Relaxed structures from a DFT study of Ge on P's site at the perfect screw dislocation in GaP (F-43m)

They can include metastable forms and reference structures, such as a clean host or a free molecule. Learned potentials proposed many of the starting structures, and made any amorphous part.

The defect in the dipole's cell (Ga288GeP287, charge -1), relaxed in r2SCAN:
576
Lattice="20.4179 -18.8984 1.9269 19.8643 18.8984 -1.9277 0 0 15.4207" pbc="T T T"
Ga 28.945 9.836 -0.936
P 13.312 8.98 -0.714
P 26.704 9.1 -0.727
Ga 13.308 6.624 -0.645
Ga 15.535 9.787 -0.571
Ga 24.45 13.036 -0.574
P 17.797 5.887 -0.481
P 24.484 5.941 -0.54
Ga 20.02 6.695 -0.465
P 20.009 9.056 -0.507
Ga 22.234 9.864 -0.546
P 15.534 12.146 -0.539
P 22.225 12.227 -0.488
Ga 17.752 12.957 -0.454
Ga 17.827 3.529 -0.34
P 17.733 15.316 -0.314
Ga 19.942 16.137 -0.286
Ga 39.154 0.385 0.021
P 19.875 18.492 -0.031
Ga 5.565 0.46 0.097
Ga 28.799 0.54 0.247
P 24.704 -3.514 0.374
Ga 13.575 -2.843 0.368
Ga 26.934 -2.693 0.446
P 5.475 2.807 0.37
Ga 34.588 3.485 0.42
P 32.387 2.654 0.596
Ga 7.7 3.556 0.608
Ga 11.349 -6.053 0.743
P 11.393 -3.734 0.662
P 7.701 5.926 0.711
P 29.224 -6.68 0.81
Ga 30.079 6.686 0.871
P 30.082 9.052 0.946
Ga 9.933 6.671 1.029
P 9.941 9.035 0.95
P 9.088 -6.699 1.073
Ga 31.45 -5.92 1.166
P 27.821 6.022 1.179
Ga 12.184 9.774 1.172
Ga 25.589 9.886 1.24
P 31.432 -3.547 1.254
P 12.238 2.678 1.295
Ga 27.831 3.691 1.263
P 14.441 5.854 1.327
P 25.59 12.253 1.309
Ga 16.666 6.655 1.424
Ga 23.367 6.726 1.395
P 16.659 9.016 1.373
P 23.36 9.089 1.367
Ga 18.882 9.823 1.421
Ga 14.408 12.931 1.375
P 4.555 -3.498 1.518
Ga 33.663 -2.806 1.522
Ga 6.767 -2.662 1.451
P 10.303 -0.552 1.502
P 25.627 2.799 1.528
Ga 14.455 3.493 1.471
P 21.143 5.917 1.47
P 18.872 12.184 1.468
Ga 21.092 12.994 1.463
P 18.949 2.74 1.623
Ga 21.165 3.555 1.607
P 21.061 15.352 1.614
P 33.549 -0.451 1.828
Ga 12.441 0.354 1.845
Ga 25.56 0.424 1.843
P 16.821 -0.436 1.948
P 23.382 -0.381 1.921
Ga 2.199 0.422 1.925
Ga 19.026 0.386 1.897
Ga 35.778 0.355 1.931
P 6.688 -0.323 2.004
P 19.226 -16.157 2.202
Ga 21.438 -15.337 2.217
P 21.334 -3.548 2.202
Ga 16.886 -2.792 2.189
Ga 23.549 -2.727 2.238
P 19.146 -6.715 2.349
P 14.672 -3.605 2.315
P 35.735 2.707 2.295
Ga 4.361 3.588 2.309
P 21.416 -12.977 2.351
Ga 16.939 -12.244 2.396
Ga 23.638 -12.171 2.423
P 16.934 -9.881 2.447
Ga 19.157 -9.076 2.398
Ga 14.682 -5.964 2.444
Ga 21.367 -5.905 2.353
P 14.717 -13.044 2.493
P 23.636 -9.808 2.451
P 25.866 -6.637 2.507
P 28.129 -3.477 2.516
Ga 10.197 -2.8 2.499
Ga 25.863 -8.998 2.58
P 8.825 2.886 2.622
Ga 31.228 3.504 2.629
Ga 12.457 -9.108 2.655
P 12.46 -6.751 2.668
Ga 28.108 -5.851 2.678
P 31.22 5.875 2.733
Ga 28.861 0.58 2.832
Ga 8.745 0.565 2.895
Ga 28.949 9.856 2.922
P 11.08 5.869 3.023
P 32.609 -6.774 3.086
Ga 7.964 -5.862 3.06
P 28.97 2.901 3.14
Ga 11.079 3.498 3.12
P 13.304 9.008 3.148
P 26.708 9.111 3.145
P 7.987 -3.484 3.219
Ga 30.346 -2.797 3.231
Ga 13.311 6.645 3.215
Ga 26.705 6.752 3.152
P 24.482 5.952 3.32
P 20.007 9.049 3.347
Ga 15.533 9.796 3.284
Ga 22.232 9.857 3.31
P 15.527 12.157 3.317
Ga 24.449 13.027 3.276
P 34.818 -3.609 3.428
Ga 24.503 3.589 3.44
P 17.791 5.875 3.374
Ga 20.015 6.687 3.388
P 22.225 12.219 3.365
Ga 17.748 12.963 3.403
Ga 3.408 -2.723 3.503
P 15.59 2.699 3.456
Ga 17.814 3.514 3.517
P 17.722 15.323 3.544
Ga 37.027 -2.793 3.554
P 22.286 2.778 3.555
Ga 19.933 16.142 3.574
P 3.269 -0.377 3.833
P 36.975 -0.435 3.797
P 26.814 -0.318 3.75
Ga 15.63 0.354 3.818
Ga 22.324 0.422 3.826
Ga 39.175 0.386 3.847
P 19.855 18.497 3.838
P 13.382 -0.459 3.919
P 20.136 -0.407 3.85
Ga 32.58 0.348 3.889
Ga 5.448 0.429 3.917
P 22.565 -16.122 4.122
P 18.007 -3.582 4.13
Ga 20.219 -2.762 4.102
Ga 18.089 -15.381 4.161
P 24.696 -3.497 4.225
Ga 13.524 -2.809 4.222
P 30.432 -0.544 4.226
P 5.487 2.799 4.226
P 18.068 -13.017 4.303
Ga 20.289 -12.206 4.287
P 20.283 -9.843 4.327
P 22.501 -6.672 4.305
Ga 18.03 -5.941 4.272
Ga 26.911 -2.656 4.288
Ga 34.594 3.49 4.283
P 24.76 -12.952 4.357
Ga 15.813 -9.108 4.391
Ga 22.509 -9.035 4.363
P 15.81 -6.748 4.357
Ga 24.728 -5.86 4.391
Ga 13.59 -12.266 4.464
Ga 26.985 -12.164 4.527
P 13.591 -9.907 4.534
P 26.986 -9.807 4.531
P 11.278 -3.508 4.498
P 32.379 2.677 4.458
Ga 7.69 3.674 4.504
Ga 11.299 -5.904 4.592
P 7.685 6.004 4.58
P 29.232 -6.697 4.667
Ga 30.072 6.674 4.72
Ga 29.223 -9.056 4.751
P 9.943 9.048 4.807
P 30.078 9.042 4.795
P 9.08 -6.672 4.935
Ga 9.939 6.686 4.883
Ga 31.494 -6.049 5
P 27.836 5.94 5.039
P 31.536 -3.731 5.077
Ga 27.842 3.568 5.139
Ga 12.181 9.79 5.053
Ga 25.577 9.894 5.098
P 12.226 2.63 5.18
P 14.436 5.834 5.179
P 16.658 9.011 5.224
P 23.354 9.086 5.225
P 25.574 12.252 5.17
Ga 14.407 12.929 5.243
Ga 6.787 -2.698 5.279
Ga 14.448 3.466 5.334
P 21.137 5.919 5.326
Ga 16.662 6.648 5.279
Ga 23.36 6.723 5.254
Ga 18.883 9.822 5.274
P 18.877 12.184 5.318
Ga 21.099 12.997 5.315
P 4.563 -3.512 5.366
Ga 33.719 -2.843 5.373
P 25.616 2.809 5.378
Ga 8.718 0.523 5.512
P 18.947 2.74 5.476
Ga 21.163 3.559 5.461
P 21.073 15.358 5.462
Ga 25.692 0.457 5.65
P 33.778 -0.487 5.695
P 16.814 -0.443 5.747
Ga 19.009 0.385 5.727
P 6.58 -0.372 5.791
P 23.474 -0.364 5.764
Ga 2.195 0.422 5.811
Ga 35.93 0.359 5.783
Ga 12.352 0.318 5.915
Ga 16.877 -2.796 6.03
P 19.229 -16.158 6.053
Ga 21.44 -15.342 6.068
P 14.665 -3.613 6.139
P 21.345 -3.539 6.064
Ga 23.562 -2.713 6.101
P 35.757 2.702 6.144
Ga 4.358 3.587 6.15
P 21.418 -12.981 6.204
P 19.151 -6.711 6.21
Ga 21.374 -5.899 6.212
Ga 16.939 -12.242 6.254
Ga 23.64 -12.173 6.279
P 16.935 -9.879 6.307
P 23.633 -9.813 6.305
Ga 19.159 -9.073 6.256
Ga 14.679 -5.972 6.285
P 28.09 -3.511 6.345
P 14.716 -13.043 6.358
Ga 25.862 -9.02 6.43
P 25.856 -6.659 6.357
P 8.821 2.762 6.411
Ga 12.452 -9.114 6.477
P 12.451 -6.753 6.465
Ga 28.089 -5.872 6.525
P 30.426 -0.565 6.538
Ga 31.18 3.496 6.511
Ga 10.196 -2.894 6.568
P 31.204 5.869 6.588
Ga 28.944 9.838 6.776
Ga 7.944 -5.873 6.929
Ga 30.342 -2.89 6.884
P 10.29 -0.569 6.909
Ga 11.04 3.499 6.949
P 11.067 5.864 6.872
P 32.598 -6.753 6.989
P 28.957 2.77 7.04
Ga 26.701 6.75 6.977
P 13.314 8.977 6.993
P 26.702 9.104 6.987
P 7.948 -3.51 7.107
Ga 13.308 6.621 7.064
Ga 15.536 9.786 7.138
Ga 24.45 13.038 7.139
P 17.797 5.887 7.231
P 24.482 5.944 7.172
Ga 20.019 6.696 7.247
P 20.009 9.057 7.204
Ga 22.233 9.865 7.166
P 15.535 12.145 7.171
P 22.224 12.228 7.224
P 34.813 -3.614 7.313
P 15.615 2.707 7.318
Ga 24.502 3.581 7.31
Ga 17.754 12.956 7.255
Ga 37.022 -2.796 7.423
Ga 3.423 -2.715 7.352
P 22.281 2.776 7.407
Ga 17.826 3.529 7.372
P 17.735 15.314 7.396
Ga 19.944 16.136 7.424
Ga 32.492 0.31 7.541
Ga 22.328 0.419 7.649
P 3.353 -0.366 7.692
P 20.118 -0.403 7.692
P 26.71 -0.375 7.653
P 36.968 -0.442 7.704
Ga 15.788 0.364 7.671
Ga 39.16 0.385 7.729
P 19.88 18.491 7.675
P 13.638 -0.486 7.757
Ga 5.568 0.461 7.806
Ga 28.848 0.527 7.932
P 22.56 -16.12 7.981
Ga 18.1 -15.374 8.016
P 17.992 -3.576 7.982
Ga 20.207 -2.758 7.953
Ga 20.293 -12.206 8.14
Ga 18.02 -5.937 8.126
P 24.703 -3.514 8.083
Ga 13.575 -2.843 8.079
P 5.476 2.807 8.08
Ga 34.582 3.462 8.125
P 18.073 -13.015 8.157
P 24.762 -12.951 8.215
P 20.285 -9.846 8.181
Ga 15.802 -9.105 8.247
Ga 22.509 -9.038 8.219
P 15.796 -6.741 8.213
P 22.501 -6.678 8.161
Ga 24.728 -5.872 8.248
Ga 26.93 -2.699 8.175
Ga 13.575 -12.257 8.322
P 32.362 2.626 8.284
Ga 7.7 3.557 8.318
Ga 26.982 -12.145 8.412
P 13.571 -9.886 8.389
P 26.987 -9.79 8.4
P 11.393 -3.734 8.373
P 7.702 5.926 8.421
P 29.225 -6.677 8.52
Ga 11.348 -6.053 8.454
Ga 29.229 -9.043 8.61
Ga 30.079 6.681 8.582
Ga 9.933 6.672 8.738
P 9.94 9.035 8.659
P 30.081 9.047 8.655
P 9.088 -6.698 8.785
Ga 31.446 -5.903 8.861
P 31.425 -3.516 8.949
P 27.824 6.005 8.879
Ga 12.183 9.778 8.872
P 12.238 2.679 9.006
Ga 27.837 3.671 8.958
P 14.44 5.855 9.037
Ga 25.588 9.887 8.953
P 25.589 12.254 9.021
Ga 16.665 6.656 9.135
Ga 23.366 6.726 9.107
P 16.658 9.017 9.085
P 23.359 9.09 9.078
Ga 18.881 9.824 9.132
Ga 14.405 12.934 9.083
P 4.555 -3.497 9.23
Ga 33.67 -2.808 9.229
Ga 6.767 -2.661 9.162
P 10.302 -0.552 9.213
P 25.631 2.794 9.232
Ga 14.454 3.494 9.182
P 21.142 5.918 9.182
P 18.871 12.184 9.18
Ga 21.091 12.995 9.175
P 18.949 2.74 9.334
Ga 21.166 3.556 9.319
P 21.06 15.353 9.326
P 33.541 -0.46 9.529
Ga 25.596 0.418 9.542
P 23.408 -0.38 9.622
Ga 2.203 0.422 9.633
Ga 12.44 0.354 9.556
Ga 19.026 0.387 9.611
Ga 35.777 0.353 9.63
P 16.82 -0.436 9.661
P 6.688 -0.323 9.715
P 19.225 -16.158 9.913
Ga 21.438 -15.338 9.928
P 21.336 -3.548 9.911
Ga 16.885 -2.793 9.9
P 14.672 -3.606 10.025
Ga 23.553 -2.728 9.951
P 35.726 2.702 10.006
Ga 4.361 3.587 10.02
P 21.415 -12.978 10.062
Ga 16.932 -12.254 10.107
Ga 23.637 -12.172 10.134
Ga 19.154 -9.08 10.108
P 19.145 -6.718 10.059
Ga 21.367 -5.906 10.063
P 14.706 -13.062 10.202
P 16.929 -9.889 10.157
P 23.636 -9.809 10.162
P 25.866 -6.64 10.218
Ga 14.682 -5.965 10.155
P 28.134 -3.484 10.226
Ga 10.196 -2.8 10.21
Ga 25.862 -9 10.291
P 8.825 2.886 10.332
Ga 12.456 -9.111 10.365
P 12.46 -6.754 10.379
Ga 28.108 -5.854 10.392
Ga 31.218 3.488 10.354
P 31.22 5.863 10.44
Ga 28.91 0.557 10.512
Ga 8.745 0.565 10.606
Ga 28.95 9.853 10.632
P 11.079 5.871 10.733
P 32.606 -6.77 10.779
Ga 7.963 -5.861 10.772
P 28.965 2.878 10.837
Ga 11.078 3.5 10.831
P 7.987 -3.484 10.931
Ga 30.354 -2.778 10.942
Ga 13.309 6.649 10.924
Ga 26.71 6.741 10.856
P 13.3 9.014 10.854
P 26.71 9.103 10.852
P 24.485 5.947 11.027
Ga 15.53 9.8 10.994
Ga 22.231 9.858 11.021
P 15.522 12.16 11.027
Ga 24.448 13.028 10.987
P 34.813 -3.608 11.14
Ga 24.509 3.584 11.148
P 17.79 5.876 11.085
Ga 20.014 6.688 11.1
P 20.006 9.05 11.058
P 22.223 12.219 11.076
Ga 17.743 12.966 11.113
Ga 3.407 -2.723 11.215
P 15.59 2.7 11.167
Ga 17.813 3.515 11.227
Ga 37.024 -2.793 11.261
P 22.29 2.776 11.263
P 17.716 15.326 11.255
Ga 19.928 16.143 11.285
P 26.843 -0.326 11.448
P 3.267 -0.377 11.544
P 36.979 -0.436 11.494
Ga 15.629 0.355 11.529
Ga 22.34 0.419 11.529
Ga 39.176 0.385 11.55
P 19.849 18.498 11.547
P 13.382 -0.459 11.629
P 20.147 -0.407 11.557
Ga 32.573 0.331 11.606
Ga 5.447 0.428 11.628
P 22.565 -16.123 11.832
P 18.008 -3.583 11.84
Ga 20.221 -2.762 11.812
Ga 18.083 -15.385 11.871
P 24.701 -3.499 11.935
Ga 13.524 -2.81 11.932
P 30.439 -0.559 11.881
P 5.487 2.799 11.937
P 18.063 -13.021 12.013
Ga 20.286 -12.209 11.997
P 20.28 -9.846 12.037
P 22.499 -6.674 12.014
Ga 18.029 -5.942 11.982
Ga 26.924 -2.669 12.007
Ga 34.584 3.483 12.002
P 24.759 -12.954 12.067
Ga 15.812 -9.112 12.101
Ga 22.506 -9.037 12.073
P 15.81 -6.751 12.067
Ga 24.727 -5.863 12.102
Ga 13.587 -12.273 12.176
Ga 26.984 -12.166 12.237
P 13.59 -9.913 12.243
P 26.984 -9.81 12.241
P 11.278 -3.509 12.208
P 32.373 2.666 12.18
Ga 7.69 3.674 12.215
Ga 11.299 -5.905 12.302
P 7.684 6.003 12.29
P 29.231 -6.702 12.379
Ga 30.075 6.667 12.432
Ga 29.221 -9.058 12.461
P 9.942 9.048 12.518
P 30.079 9.037 12.504
P 9.08 -6.675 12.645
Ga 9.938 6.687 12.593
Ga 31.498 -6.054 12.7
P 27.84 5.931 12.743
P 31.537 -3.751 12.779
Ga 12.18 9.791 12.764
Ga 25.579 9.89 12.805
P 12.225 2.63 12.89
Ga 27.846 3.558 12.857
P 14.434 5.837 12.889
P 16.656 9.013 12.934
P 23.355 9.084 12.933
P 25.574 12.249 12.878
Ga 6.786 -2.698 12.99
Ga 14.447 3.469 13.044
P 21.139 5.918 13.035
Ga 16.66 6.65 12.989
Ga 23.363 6.72 12.963
Ga 18.881 9.823 12.984
P 18.874 12.186 13.029
Ga 14.402 12.933 12.955
Ga 21.096 12.998 13.026
P 4.562 -3.512 13.078
Ga 33.707 -2.833 13.086
P 25.618 2.805 13.087
Ga 8.716 0.523 13.224
P 18.949 2.74 13.184
Ga 21.166 3.557 13.169
P 21.07 15.359 13.173
P 33.792 -0.483 13.412
Ga 19.014 0.384 13.432
Ga 25.712 0.454 13.354
P 6.579 -0.372 13.502
P 16.817 -0.443 13.455
P 23.487 -0.366 13.469
Ga 2.191 0.421 13.521
Ga 35.933 0.354 13.482
Ga 12.351 0.318 13.625
Ga 16.877 -2.796 13.739
P 19.225 -16.16 13.762
Ga 21.436 -15.344 13.777
P 14.665 -3.613 13.848
P 21.348 -3.539 13.773
Ga 23.567 -2.715 13.81
P 21.415 -12.984 13.914
P 19.15 -6.711 13.919
Ga 21.374 -5.9 13.922
P 35.756 2.7 13.858
Ga 4.357 3.586 13.86
Ga 16.936 -12.245 13.966
Ga 23.636 -12.178 13.988
P 16.933 -9.88 14.017
P 23.627 -9.82 14.015
Ga 19.158 -9.074 13.966
Ga 14.679 -5.973 13.994
P 14.713 -13.047 14.071
Ga 25.855 -9.03 14.141
P 25.844 -6.674 14.067
P 28.087 -3.54 14.053
P 8.821 2.762 14.122
Ga 12.452 -9.116 14.187
P 12.451 -6.754 14.174
Ga 28.074 -5.886 14.233
Ga 31.177 3.488 14.247
Ga 10.195 -2.894 14.277
Ge 30.406 -0.565 14.312
P 31.204 5.867 14.303
Ga 7.944 -5.874 14.639
Ga 30.351 -2.92 14.601
P 10.289 -0.57 14.619
P 11.066 5.865 14.583
P 32.595 -6.754 14.7
Ga 11.039 3.5 14.66
Ga 26.704 6.745 14.685
P 7.947 -3.511 14.816
P 28.941 2.794 14.778
P 34.807 -3.61 15.025
P 15.615 2.707 15.027
Ga 24.505 3.578 15.021
Ga 37.014 -2.793 15.135
Ga 3.42 -2.715 15.063
P 22.283 2.775 15.116
Ga 32.476 0.319 15.275
P 3.349 -0.365 15.403
P 20.12 -0.403 15.399
P 26.671 -0.367 15.391
P 36.963 -0.439 15.417
Ga 15.79 0.364 15.379
Ga 22.331 0.417 15.353
P 13.639 -0.486 15.465
P 22.558 -16.12 15.691
Ga 18.096 -15.374 15.726
P 17.993 -3.575 15.692
Ga 20.208 -2.758 15.662
Ga 18.021 -5.936 15.836
P 18.074 -13.014 15.867
P 24.76 -12.952 15.925
Ga 20.293 -12.206 15.85
P 20.284 -9.845 15.892
Ga 22.508 -9.039 15.929
P 15.797 -6.74 15.923
P 22.499 -6.679 15.872
Ga 13.573 -12.256 16.035
Ga 15.803 -9.104 15.958
Ga 24.726 -5.872 15.956
Ga 26.98 -12.147 16.122
P 13.571 -9.884 16.099
P 26.985 -9.793 16.11
Ga 29.227 -9.044 16.322
